Relaxed structures from a DFT study of interstitial H in amorphous In-Ga oxide (In:Ga = 1:2)

They can include metastable forms and reference structures, such as a clean host or a free molecule. Learned potentials proposed many of the starting structures, and made any amorphous part.

A periodic cell (Ga48HIn24O108, charge +1), relaxed in HSE06:
181
Lattice="13.1812 0 0 0 13.1812 0 0 0 13.1812" pbc="T T T"
In 1.235 8.665 0.22
In 3.691 10.735 0.17
O 7.975 8.757 0.401
Ga 3.577 2.99 0.534
O 1.626 2.106 0.625
O 2.725 4.604 0.569
O 7.922 5.357 0.578
O 8.419 12.23 0.771
O 8.614 2.185 0.942
O 5.266 7.235 0.973
Ga 9.709 8.79 0.975
O 2.83 12.568 1.049
In 7.054 3.58 1.075
In 11.884 6.552 1.07
Ga 6.811 11.535 1.278
Ga 4.215 0.484 1.417
O 1.587 10.438 1.423
Ga 10.489 11.859 1.382
In 7.272 7.104 1.566
Ga 0.869 12.158 1.593
In 10.631 2.191 1.809
O 9.449 7.276 1.993
O 12.314 11.422 1.97
O 2.197 7.975 2.088
O 9.882 10.228 2.136
O 3.911 2.107 2.24
O 12.558 2.799 2.239
Ga 2.178 5.052 2.249
O 12.523 8.213 2.196
O 4.192 10.011 2.178
O 5.524 12.646 2.154
O 0.454 5.787 2.319
O 10.351 0.183 2.419
Ga 1.085 2.086 2.403
O 11.088 5.119 2.526
O 6.934 10.434 2.698
In 4.282 7.706 2.769
O 1.096 0.325 2.944
Ga 12.231 9.898 2.981
O 6.659 3.457 3.069
Ga 2.436 9.968 3.11
Ga 12.715 4.377 3.231
O 1.594 3.611 3.316
O 3.491 5.767 3.284
Ga 0.826 7.589 3.264
O 6.281 7.468 3.373
Ga 4.943 11.207 3.378
Ga 9.938 6.208 3.453
Ga 8.532 10.292 3.571
O 10.197 2.384 3.888
In 5.003 2.573 3.917
O 0.727 9.551 3.915
O 3.044 11.646 3.918
Ga 9.612 0.434 4.135
O 8.285 5.706 4.052
O 7.909 1.154 4.273
In 8.217 3.404 4.449
O 3.471 8.905 4.351
O 8.718 8.684 4.469
O 11.307 10.064 4.54
O 8.753 11.818 4.58
Ga 1.854 12.901 4.58
Ga 7.492 7.279 4.692
O 1.145 6.721 4.845
O 10.886 7.03 4.756
O 5.89 11.443 4.905
O 12.397 4.416 5.045
O 5.228 0.867 5.055
Ga 6.878 13.075 5.079
In 2.918 5.394 5.25
O 4.458 3.882 5.356
Ga 11.231 2.997 5.524
Ga 10.459 8.698 5.507
O 0.414 12.196 5.473
O 12.711 1.774 5.583
O 2.507 1.078 5.667
O 10.415 0.234 5.831
O 9.668 4.022 5.783
In 12.531 6.369 5.873
In 13.085 10.173 5.901
Ga 3.175 8.681 6.123
Ga 12.224 0.004 6.248
O 7.238 3.31 6.353
O 3.816 6.931 6.36
O 6.943 7.504 6.454
O 12.118 8.416 6.5
Ga 4.094 0.759 6.593
O 1.94 4.378 6.733
In 9.4 11.716 6.726
In 1.097 2.464 6.751
Ga 5.505 3.571 6.848
O 1.708 9.539 6.804
O 9.432 9.588 6.836
In 5.686 11.005 6.888
O 7.332 12.655 6.862
O 11.652 11.361 7.105
O 4.528 9.323 7.249
Ga 5.411 6.81 7.307
Ga 8.905 3.382 7.35
O 10.881 2.814 7.509
O 5.065 1.961 7.623
Ga 8.111 8.599 7.62
O 4.405 12.436 7.606
O 13.171 6.393 7.846
O 5.246 5.038 7.881
O 12.317 0.614 8.017
O 10.403 7.184 7.995
O 7.168 10.15 8.098
O 8.757 1.698 8.204
Ga 1.217 5.121 8.294
O 2.044 1.471 8.363
Ga 12.073 7.871 8.403
In 6.819 0.964 8.451
Ga 10.501 1.046 8.521
O 0.269 3.538 8.523
O 8.581 4.612 8.705
Ga 1.489 9.886 8.65
O 12.857 9.605 8.815
O 1.852 11.682 8.943
O 9.98 12.382 8.9
Ga 11.715 3.54 8.974
O 8.005 7.463 8.989
Ga 11.629 11.072 8.972
O 5.234 7.331 9.099
Ga 4.303 8.92 9.109
Ga 9.551 6.187 9.228
In 0.655 0.148 9.317
O 2.595 8.825 9.55
O 2.283 5.546 9.662
Ga 6.817 10.957 9.713
In 3.765 12.079 9.709
O 11.023 4.984 9.8
In 4.381 5.274 9.829
Ga 2.805 2.086 9.894
O 6.652 2.496 9.95
O 5.047 10.43 9.884
O 6.771 12.728 9.918
O 11.162 2.065 10.044
Ga 7.638 3.981 10.15
O 4.132 0.85 10.163
O 12.04 7.58 10.317
O 10.68 10.15 10.345
O 12.447 12.177 10.349
Ga 6.985 6.973 10.405
O 6.378 5.248 10.601
O 3.652 3.44 10.758
O 8.801 6.409 11.023
In 9.597 11.836 11.008
O 1.418 1.283 11.072
O 7.957 10.481 11.072
In 12.223 5.794 11.263
In 5.301 2.063 11.43
Ga 11.654 8.982 11.406
H 6.667 0.036 11.546
Ga 10.115 2.243 11.534
O 9.231 0.629 11.627
O 8.854 3.616 11.577
O 0.371 4.211 11.552
O 6.093 8.143 11.552
O 3.878 6.206 11.652
O 3.014 11.857 11.693
In 2.03 5.424 11.852
O 13.139 9.855 12.149
Ga 12.629 11.627 12.109
Ga 6.978 9.563 12.311
O 6.528 0.552 12.395
In 0.112 2.389 12.437
Ga 9.184 5.301 12.411
Ga 2.3 0.188 12.469
Ga 4.545 7.594 12.536
O 0.477 6.781 12.73
O 3.212 8.848 12.678
O 10.951 5.356 12.841
O 10.873 11.707 12.752
O 3.857 1.281 12.888
O 11.315 2.199 12.94
O 10.968 8.268 12.98
O 5.84 10.781 13.08
O 0.478 12.842 13.051
Ga 8.213 0.675 13.155
O 5.381 3.312 13.174

A periodic cell (Ga48HIn24O108, charge -1), relaxed in r2SCAN:
181
Lattice="13.1812 0 0 0 13.1812 0 0 0 13.1812" pbc="T T T"
O 5.848 10.738 0.094
Ga 8.189 0.576 0.214
In 1.239 8.686 0.225
In 3.7 10.86 0.231
O 7.948 8.543 0.333
O 1.541 1.924 0.477
O 2.848 4.521 0.474
O 7.865 5.224 0.685
O 8.509 12.101 0.93
In 11.765 6.572 1.045
O 5.232 7.245 1.01
Ga 9.629 8.748 0.951
Ga 4.807 0.608 1.065
O 8.662 2.145 1.065
In 6.897 3.363 1.113
O 3.24 12.768 1.101
O 1.679 10.545 1.414
Ga 10.473 11.816 1.365
Ga 6.874 11.385 1.507
In 7.244 6.984 1.624
Ga 0.742 12.117 1.636
O 4.733 2.351 1.714
In 10.699 2.17 1.853
O 9.509 7.224 1.998
O 12.283 11.314 1.965
O 2.198 8.031 2.089
O 10.052 10.095 2.148
Ga 2.408 4.82 2.214
O 12.562 8.087 2.213
Ga 1.232 2.025 2.27
O 12.717 2.812 2.32
O 4.193 10.061 2.295
O 5.702 12.617 2.337
O 0.668 5.571 2.421
O 10.453 0.139 2.458
O 11.086 5.115 2.531
O 7.232 10.079 2.672
In 4.308 7.767 2.815
O 1.083 0.288 2.888
Ga 12.12 9.776 2.977
O 6.629 3.564 3.148
Ga 2.388 9.933 3.131
O 2.351 3.194 3.163
Ga 12.639 4.405 3.24
Ga 0.883 7.455 3.243
O 3.519 5.787 3.291
O 6.271 7.362 3.445
Ga 4.696 11.453 3.427
Ga 9.948 6.213 3.509
In 4.723 2.729 3.726
Ga 8.735 10.188 3.65
O 10.226 2.372 3.893
O 0.67 9.523 3.884
O 2.927 11.631 4.032
Ga 9.632 0.367 4.149
O 8.323 5.694 4.13
O 7.932 1.115 4.242
O 3.382 8.853 4.396
In 8.188 3.369 4.455
O 8.785 8.584 4.601
O 11.25 9.978 4.568
O 8.904 11.748 4.595
Ga 1.778 12.965 4.569
O 10.964 7.003 4.777
Ga 7.493 7.241 4.762
O 5.875 11.475 4.83
O 5.078 0.959 4.91
O 1.163 6.734 4.897
Ga 6.717 0 4.987
O 12.427 4.387 5.057
O 4.447 3.942 5.345
In 2.916 5.423 5.274
O 0.349 12.19 5.373
O 12.69 1.76 5.538
Ga 11.224 2.956 5.521
Ga 10.468 8.632 5.642
O 2.4 1.112 5.686
O 9.671 3.966 5.808
O 10.415 0.286 5.883
In 12.561 6.336 5.933
In 13.099 10.159 5.859
Ga 3.157 8.684 6.179
Ga 12.231 13.163 6.257
O 7.246 3.279 6.396
O 3.789 6.934 6.426
Ga 4.027 0.813 6.534
O 6.931 7.499 6.515
O 12.142 8.412 6.557
O 1.843 4.384 6.703
In 0.988 2.442 6.843
Ga 5.499 3.59 6.815
O 1.691 9.552 6.828
In 5.658 11.039 6.842
In 9.398 11.753 6.765
O 7.279 12.712 6.771
O 9.459 9.614 6.947
O 11.753 11.362 7.081
Ga 5.391 6.808 7.349
O 4.524 9.341 7.263
Ga 8.902 3.372 7.399
O 5.053 1.97 7.534
O 4.336 12.463 7.495
O 10.926 2.848 7.575
Ga 8.05 8.675 7.664
O 5.213 5.028 7.902
O 13.174 6.408 7.906
O 12.491 0.717 7.974
O 10.421 7.122 7.967
O 7.09 10.194 8.095
O 8.805 1.657 8.198
In 6.811 0.977 8.328
Ga 1.224 5.127 8.299
O 2.083 1.606 8.415
Ga 12.066 7.883 8.437
Ga 10.609 1.101 8.491
O 0.257 3.575 8.625
O 8.531 4.616 8.736
Ga 1.528 9.897 8.684
O 10.234 12.465 8.811
O 12.891 9.605 8.881
O 1.967 11.675 8.943
Ga 11.696 11.106 8.969
Ga 11.705 3.567 9.084
O 5.255 7.361 9.125
O 8.051 7.547 9.057
Ga 9.51 6.194 9.243
Ga 4.356 8.985 9.154
In 0.783 0.139 9.315
O 2.63 8.79 9.542
H 8.291 11.993 9.463
O 2.296 5.613 9.628
In 3.895 12.197 9.721
O 6.66 2.466 9.842
O 10.957 5.008 9.845
Ga 6.894 11.13 9.765
In 4.365 5.333 9.883
O 5.107 10.456 9.938
O 6.159 12.861 9.884
O 4.06 1.051 10.038
O 11.143 2.054 10.133
Ga 2.716 2.227 10.05
Ga 7.556 3.973 10.2
O 11.976 7.598 10.334
O 10.676 10.189 10.321
O 12.548 12.175 10.336
Ga 6.976 7.025 10.438
O 6.347 5.301 10.572
In 9.51 11.839 10.963
O 1.353 1.289 11.064
O 3.347 3.642 11.056
O 8.753 6.386 11.075
O 7.868 10.474 11.227
In 5.682 1.385 11.305
In 12.146 5.824 11.312
Ga 11.618 9.023 11.405
O 0.267 4.217 11.544
Ga 9.998 2.173 11.592
O 8.802 3.588 11.586
O 6.016 8.149 11.573
O 8.996 0.62 11.713
O 3.8 6.289 11.682
O 3.063 12.013 11.72
In 1.981 5.374 11.835
Ga 12.65 11.638 12.092
O 13.123 9.846 12.168
In 0.019 2.342 12.345
Ga 6.898 9.531 12.401
Ga 9.069 5.245 12.474
Ga 2.353 0.327 12.638
O 3.923 1.419 12.629
O 5.796 3.344 12.561
Ga 4.492 7.65 12.582
O 3.208 8.951 12.714
O 10.875 11.761 12.711
O 0.421 6.77 12.782
O 10.862 5.309 12.871
O 11.253 2.142 12.975
Ga 3.994 3.244 12.967
O 10.934 8.276 12.967
O 6.379 0.56 13.127
O 0.524 12.764 13.092

A periodic cell (Ga48HIn24O108, charge -1), relaxed in HSE06:
181
Lattice="13.1812 0 0 0 13.1812 0 0 0 13.1812" pbc="T T T"
O 5.852 10.726 0.093
Ga 8.18 0.569 0.203
In 1.271 8.701 0.205
In 3.713 10.872 0.235
O 7.954 8.557 0.324
O 1.512 1.908 0.492
O 2.852 4.52 0.47
O 7.864 5.242 0.667
O 8.499 12.104 0.929
O 8.668 2.135 1.048
In 11.844 6.571 1.023
O 5.224 7.258 1.004
Ga 9.631 8.731 0.966
Ga 4.81 0.619 1.069
In 6.932 3.378 1.103
O 3.253 12.772 1.095
O 1.685 10.549 1.416
Ga 10.464 11.802 1.364
Ga 6.871 11.382 1.503
In 7.233 7.003 1.604
Ga 0.734 12.11 1.642
O 4.736 2.348 1.734
In 10.697 2.134 1.85
O 9.422 7.249 2.037
O 12.278 11.306 1.971
O 2.19 8.039 2.075
O 10.04 10.094 2.149
Ga 2.398 4.812 2.209
Ga 1.208 2.021 2.282
O 12.692 2.813 2.324
O 12.537 8.072 2.256
O 4.194 10.064 2.298
O 5.698 12.611 2.328
O 0.661 5.57 2.397
O 10.444 0.124 2.459
O 11.101 5.181 2.516
O 7.225 10.095 2.683
In 4.305 7.762 2.812
O 1.083 0.28 2.896
Ga 12.126 9.774 2.986
O 6.672 3.546 3.132
Ga 2.392 9.937 3.127
O 2.316 3.2 3.153
Ga 12.624 4.417 3.225
Ga 0.888 7.461 3.234
O 3.494 5.795 3.286
O 6.268 7.341 3.43
Ga 4.702 11.455 3.426
Ga 9.942 6.239 3.505
In 4.783 2.724 3.729
Ga 8.727 10.185 3.654
O 10.235 2.368 3.883
O 0.674 9.531 3.883
O 2.933 11.634 4.028
Ga 9.637 0.357 4.155
O 8.34 5.689 4.163
O 7.947 1.111 4.266
O 3.372 8.841 4.381
In 8.204 3.372 4.462
O 8.77 8.593 4.615
O 11.255 9.969 4.572
O 8.91 11.741 4.603
Ga 1.78 12.957 4.579
O 10.933 6.999 4.81
Ga 7.49 7.237 4.75
O 5.866 11.488 4.84
O 5.105 0.967 4.914
O 1.151 6.716 4.875
O 12.409 4.399 5.038
Ga 6.734 13.176 5.006
O 4.452 3.935 5.328
In 2.92 5.42 5.267
O 0.353 12.19 5.39
Ga 11.236 2.952 5.517
O 12.705 1.769 5.575
O 2.413 1.091 5.707
Ga 10.46 8.638 5.651
O 9.676 3.932 5.814
O 10.433 0.268 5.875
In 12.557 6.349 5.914
In 13.091 10.158 5.858
Ga 3.151 8.69 6.165
Ga 12.241 13.163 6.276
O 7.245 3.315 6.385
O 3.78 6.939 6.408
Ga 4.054 0.806 6.526
O 6.913 7.502 6.5
O 12.138 8.416 6.557
O 1.857 4.383 6.698
Ga 5.498 3.593 6.809
O 1.687 9.562 6.817
In 5.657 11.041 6.842
In 9.416 11.747 6.76
O 7.286 12.701 6.782
In 1.015 2.447 6.852
O 9.439 9.616 6.947
O 11.753 11.354 7.088
O 4.515 9.351 7.242
Ga 5.379 6.808 7.335
Ga 8.894 3.358 7.398
O 5.079 1.965 7.525
O 4.349 12.464 7.498
O 10.915 2.826 7.578
Ga 8.029 8.672 7.658
O 5.184 5.031 7.887
O 13.18 6.416 7.877
O 12.481 0.696 7.996
O 10.426 7.14 8.002
O 7.067 10.183 8.099
O 8.793 1.643 8.182
In 6.814 0.964 8.344
Ga 1.217 5.133 8.284
O 2.058 1.624 8.45
Ga 12.077 7.882 8.44
Ga 10.599 1.092 8.498
O 0.236 3.595 8.596
O 8.54 4.594 8.745
Ga 1.526 9.912 8.671
O 10.231 12.455 8.808
O 12.893 9.607 8.876
O 8.03 7.523 9.034
Ga 11.699 11.105 8.977
O 1.967 11.688 8.954
Ga 11.691 3.557 9.071
O 5.236 7.364 9.107
Ga 4.351 8.993 9.129
Ga 9.504 6.184 9.237
In 0.78 0.143 9.328
O 2.629 8.805 9.518
H 8.295 11.997 9.462
O 2.285 5.59 9.626
In 3.891 12.198 9.729
O 10.97 5.008 9.834
Ga 6.884 11.131 9.759
O 6.686 2.441 9.87
In 4.352 5.352 9.869
O 5.094 10.462 9.92
O 6.154 12.859 9.885
O 4.056 1.046 10.048
O 11.124 2.058 10.13
Ga 2.715 2.223 10.078
Ga 7.557 3.966 10.209
O 12.013 7.6 10.346
O 10.693 10.191 10.345
O 12.56 12.166 10.341
Ga 6.972 7.012 10.425
O 6.333 5.293 10.543
In 9.504 11.825 10.962
O 1.343 1.294 11.08
O 3.357 3.648 11.056
O 8.743 6.375 11.059
O 7.857 10.478 11.218
In 5.67 1.381 11.309
In 12.149 5.819 11.297
Ga 11.626 9.011 11.423
Ga 9.998 2.169 11.6
O 8.814 3.595 11.59
O 0.271 4.231 11.568
O 6.026 8.138 11.568
O 9.015 0.608 11.72
O 3.787 6.306 11.667
O 3.08 12.024 11.73
In 1.99 5.369 11.833
Ga 12.643 11.634 12.096
O 13.12 9.844 12.187
In 0.024 2.357 12.356
Ga 6.901 9.528 12.392
Ga 9.082 5.256 12.469
O 3.914 1.437 12.638
O 5.806 3.34 12.583
Ga 4.495 7.655 12.571
Ga 2.353 0.325 12.652
O 3.226 8.969 12.711
O 10.872 11.758 12.714
O 0.44 6.786 12.782
O 10.872 5.35 12.861
O 11.263 2.152 12.975
Ga 4.007 3.256 12.967
O 10.944 8.269 12.99
O 6.372 0.562 13.117
O 0.53 12.742 13.096

A periodic cell (Ga48HIn24O108, charge -1), relaxed in r2SCAN:
181
Lattice="13.1812 0 0 0 13.1812 0 0 0 13.1812" pbc="T T T"
Ga 8.085 0.724 0.009
O 6.249 0.248 0.225
In 1.275 8.649 0.174
In 3.705 10.798 0.196
Ga 3.838 3.072 0.296
O 8.068 8.629 0.269
O 1.62 1.961 0.546
O 2.739 4.523 0.506
O 7.971 5.353 0.581
O 8.54 12.239 0.774
O 8.73 2.184 1.033
In 7.114 3.514 0.993
O 5.285 7.26 0.96
Ga 9.746 8.758 0.96
In 11.933 6.506 1.061
O 3.113 12.661 1.068
Ga 4.648 0.516 1.232
Ga 6.805 11.692 1.323
O 1.643 10.501 1.39
Ga 10.428 11.874 1.361
In 7.293 7.094 1.566
Ga 0.799 12.133 1.631
In 10.684 2.171 1.842
O 4.162 2.158 2.023
O 9.465 7.272 2.02
O 12.298 11.394 1.984
O 2.161 8.018 2.082
O 12.63 2.787 2.244
Ga 2.243 4.981 2.193
O 12.471 8.152 2.246
O 10.014 10.161 2.154
Ga 1.173 2.057 2.326
O 0.507 5.73 2.314
O 4.174 10.001 2.252
O 10.441 0.155 2.493
O 7.122 10.329 2.509
O 5.575 12.621 2.51
O 11.11 5.088 2.552
In 4.3 7.757 2.755
O 1.111 0.304 2.923
O 6.712 3.475 3.024
Ga 12.097 9.861 2.972
Ga 2.377 9.925 3.105
Ga 12.744 4.354 3.242
O 3.5 5.797 3.228
O 1.731 3.537 3.285
Ga 0.807 7.565 3.267
O 6.285 7.456 3.385
Ga 9.95 6.193 3.463
Ga 8.572 10.266 3.549
Ga 4.766 11.267 3.479
In 5.045 2.529 3.834
O 10.229 2.37 3.936
O 0.662 9.541 3.895
O 2.948 11.581 4.031
O 8.293 5.712 4.083
Ga 9.613 0.428 4.153
O 7.898 1.137 4.259
In 8.235 3.398 4.435
O 3.395 8.851 4.37
O 8.731 8.681 4.515
O 11.257 10.069 4.582
O 8.728 11.807 4.577
Ga 1.804 12.914 4.584
Ga 7.494 7.289 4.711
O 1.138 6.698 4.845
O 10.891 7.023 4.77
O 5.912 11.299 4.905
O 5.199 0.808 5.014
Ga 6.853 12.991 4.972
O 12.442 4.385 5.059
In 2.933 5.375 5.195
O 4.51 3.894 5.268
Ga 11.239 2.987 5.547
O 0.372 12.202 5.471
O 12.706 1.753 5.602
Ga 10.439 8.682 5.557
O 2.47 1.09 5.655
O 9.684 4.046 5.795
O 10.381 0.244 5.874
In 12.52 6.349 5.892
In 13.074 10.174 5.884
Ga 3.156 8.659 6.147
Ga 12.195 13.179 6.281
O 7.252 3.274 6.36
O 3.798 6.908 6.368
O 6.917 7.553 6.469
O 12.119 8.421 6.511
Ga 4.067 0.76 6.552
O 1.976 4.358 6.706
In 1.101 2.448 6.787
Ga 5.505 3.597 6.799
O 1.691 9.525 6.818
In 9.355 11.727 6.757
O 7.29 12.678 6.82
O 9.428 9.595 6.896
In 5.666 11.014 6.917
O 11.643 11.366 7.118
Ga 5.389 6.832 7.324
O 4.518 9.306 7.274
Ga 8.918 3.4 7.367
O 5.002 1.996 7.544
O 10.891 2.828 7.535
Ga 8.05 8.665 7.648
O 4.351 12.443 7.583
O 0.034 6.411 7.845
O 5.273 5.046 7.869
O 10.448 7.114 7.945
O 12.311 0.628 8.043
O 8.761 1.712 8.233
O 7.173 10.242 8.171
In 6.777 1.032 8.345
Ga 1.274 5.134 8.263
O 2.08 1.496 8.418
Ga 12.086 7.867 8.4
O 0.284 3.567 8.517
Ga 10.494 1.049 8.555
O 8.568 4.629 8.714
Ga 1.478 9.896 8.658
O 12.849 9.609 8.832
O 1.813 11.701 8.9
O 9.965 12.383 8.919
Ga 11.735 3.541 9.01
O 8.042 7.501 8.993
Ga 11.615 11.076 8.983
O 5.254 7.359 9.114
Ga 9.566 6.186 9.222
Ga 4.308 8.939 9.154
In 0.655 0.184 9.357
O 2.352 5.675 9.57
O 2.594 8.877 9.599
In 3.704 12.127 9.71
O 6.494 2.596 9.794
O 11.034 4.996 9.804
Ga 6.773 11.097 9.786
In 4.447 5.228 9.86
O 5.022 10.493 9.887
O 6.664 12.886 9.934
Ga 2.847 2.117 9.994
O 4.209 0.903 10.088
O 11.172 2.057 10.081
Ga 7.604 3.957 10.158
O 12.037 7.585 10.3
O 10.657 10.127 10.341
Ga 7.033 7.026 10.43
O 12.437 12.175 10.367
O 6.43 5.305 10.614
O 3.416 3.591 10.869
O 8.859 6.469 11.028
O 1.422 1.266 11.077
O 7.918 10.569 11.114
In 9.623 11.83 11.074
In 12.252 5.808 11.266
In 5.706 1.489 11.448
Ga 11.662 8.984 11.4
O 8.902 3.651 11.526
O 0.348 4.179 11.481
O 6.099 8.21 11.529
Ga 10.088 2.211 11.574
O 3.893 6.247 11.639
O 9.217 0.59 11.672
In 2.098 5.283 11.74
O 2.977 11.934 11.698
H 7.369 1.92 12.146
O 0.006 9.83 12.105
Ga 12.69 11.609 12.117
In 0.1 2.361 12.395
Ga 9.207 5.32 12.397
Ga 6.991 9.597 12.375
Ga 4.567 7.631 12.516
Ga 2.35 0.278 12.606
O 3.922 1.382 12.693
O 0.501 6.743 12.73
O 3.247 8.896 12.679
O 10.977 5.316 12.844
O 10.937 11.642 12.762
O 5.552 3.397 12.922
O 11.323 2.162 12.951
O 11.03 8.24 12.979
O 0.515 12.804 13.09
O 5.836 10.737 13.179

A periodic cell (Ga48HIn24O108, charge -1), relaxed in HSE06:
181
Lattice="13.1812 0 0 0 13.1812 0 0 0 13.1812" pbc="T T T"
Ga 8.072 0.714 0.003
O 5.845 10.725 -0.001
O 6.233 0.255 0.187
In 1.302 8.659 0.156
In 3.717 10.815 0.199
Ga 3.897 3.092 0.335
O 8.063 8.633 0.252
O 2.754 4.503 0.511
O 1.567 1.928 0.56
O 7.976 5.366 0.576
O 8.524 12.239 0.782
O 8.74 2.171 1.022
In 7.156 3.522 1.003
In 11.975 6.521 1.039
O 5.267 7.274 0.953
Ga 9.729 8.751 0.969
O 3.141 12.672 1.066
Ga 4.668 0.521 1.222
Ga 6.811 11.66 1.33
O 1.65 10.51 1.393
Ga 10.418 11.86 1.362
In 7.269 7.109 1.543
Ga 0.778 12.122 1.636
In 10.682 2.133 1.84
O 4.224 2.162 2.027
O 12.286 11.377 1.988
O 9.391 7.306 2.054
O 2.154 8.028 2.069
Ga 2.24 4.954 2.198
O 10.002 10.159 2.153
Ga 1.134 2.045 2.335
O 12.601 2.795 2.265
O 0.517 5.715 2.306
O 12.45 8.13 2.285
O 4.175 10.008 2.257
O 10.434 0.14 2.493
O 11.111 5.155 2.532
O 7.131 10.312 2.52
O 5.592 12.61 2.487
In 4.293 7.754 2.755
O 1.099 0.29 2.93
O 6.75 3.463 3.027
Ga 12.1 9.849 2.98
Ga 2.378 9.929 3.099
Ga 12.705 4.378 3.226
O 3.476 5.803 3.232
O 1.748 3.504 3.267
Ga 0.815 7.566 3.259
O 6.276 7.421 3.372
Ga 9.942 6.228 3.462
Ga 4.761 11.284 3.473
Ga 8.576 10.256 3.56
In 5.08 2.54 3.837
O 10.236 2.365 3.931
O 0.663 9.545 3.892
O 2.947 11.585 4.029
O 8.311 5.706 4.113
Ga 9.619 0.423 4.158
O 7.913 1.134 4.281
In 8.252 3.402 4.447
O 3.381 8.842 4.357
O 8.718 8.68 4.535
O 11.256 10.054 4.585
O 8.734 11.8 4.58
Ga 1.798 12.909 4.594
Ga 7.488 7.279 4.698
O 1.129 6.693 4.832
O 10.869 7.02 4.8
O 5.899 11.319 4.903
O 5.215 0.818 5.001
O 12.422 4.399 5.04
Ga 6.868 12.99 4.985
In 2.936 5.377 5.198
O 4.51 3.887 5.263
Ga 11.251 2.982 5.549
O 0.368 12.198 5.483
O 12.72 1.76 5.639
Ga 10.433 8.682 5.574
O 2.476 1.068 5.677
O 9.693 4.015 5.806
O 10.399 0.225 5.865
In 12.521 6.361 5.877
In 13.063 10.173 5.881
Ga 3.145 8.669 6.135
Ga 12.202 13.179 6.299
O 7.256 3.307 6.354
O 3.788 6.918 6.355
Ga 4.092 0.753 6.538
O 6.901 7.548 6.455
O 12.117 8.424 6.514
O 1.968 4.362 6.698
In 9.37 11.724 6.749
In 1.121 2.449 6.803
Ga 5.509 3.598 6.795
O 1.683 9.54 6.807
O 7.304 12.662 6.822
O 9.408 9.599 6.897
In 5.661 11.017 6.906
O 11.637 11.36 7.127
Ga 5.378 6.831 7.308
O 4.504 9.323 7.252
Ga 8.918 3.387 7.371
O 5.036 1.983 7.527
O 10.891 2.811 7.544
Ga 8.032 8.657 7.638
O 4.365 12.446 7.581
O 0.023 6.41 7.823
O 5.243 5.049 7.853
O 10.445 7.14 7.977
O 12.309 0.606 8.065
O 8.761 1.693 8.207
O 7.138 10.218 8.161
Ga 1.261 5.14 8.255
In 6.788 1.021 8.354
O 2.063 1.508 8.442
Ga 12.092 7.867 8.405
O 0.273 3.578 8.51
Ga 10.494 1.045 8.566
Ga 1.478 9.911 8.648
O 8.583 4.609 8.725
O 12.852 9.612 8.829
O 1.832 11.708 8.921
O 9.97 12.379 8.931
Ga 11.727 3.537 9.008
O 8.025 7.484 8.975
Ga 11.619 11.076 8.992
O 5.234 7.365 9.09
Ga 4.302 8.951 9.126
Ga 9.565 6.179 9.22
In 0.664 0.178 9.366
O 2.328 5.676 9.571
O 2.592 8.883 9.572
In 3.718 12.137 9.723
O 6.522 2.573 9.808
O 11.052 5.004 9.799
In 4.426 5.26 9.837
Ga 6.767 11.088 9.766
O 5.014 10.494 9.877
O 6.65 12.869 9.909
Ga 2.846 2.115 10.012
O 4.208 0.908 10.105
O 11.151 2.064 10.085
Ga 7.6 3.956 10.166
O 12.06 7.587 10.312
Ga 7.03 7.017 10.418
O 10.672 10.133 10.363
O 12.457 12.164 10.369
O 6.412 5.304 10.579
O 3.422 3.611 10.829
O 8.845 6.458 11.015
O 1.413 1.271 11.085
O 7.914 10.576 11.098
In 9.623 11.824 11.074
In 12.264 5.809 11.26
Ga 11.664 8.974 11.415
In 5.7 1.504 11.459
O 8.907 3.657 11.532
O 0.354 4.192 11.514
O 6.101 8.2 11.52
Ga 10.078 2.204 11.586
O 3.879 6.259 11.631
O 9.221 0.577 11.681
In 2.118 5.253 11.736
O 3.005 11.961 11.711
H 7.381 1.927 12.135
O 13.178 9.824 12.128
Ga 12.683 11.601 12.119
In 0.097 2.366 12.392
Ga 9.214 5.328 12.393
Ga 6.991 9.596 12.353
Ga 4.562 7.64 12.505
Ga 2.35 0.291 12.627
O 3.905 1.427 12.7
O 0.504 6.761 12.737
O 3.259 8.921 12.674
O 10.983 5.355 12.831
O 10.931 11.652 12.763
O 5.595 3.405 12.941
O 11.328 2.167 12.951
O 11.023 8.246 12.999
O 0.524 12.773 13.092
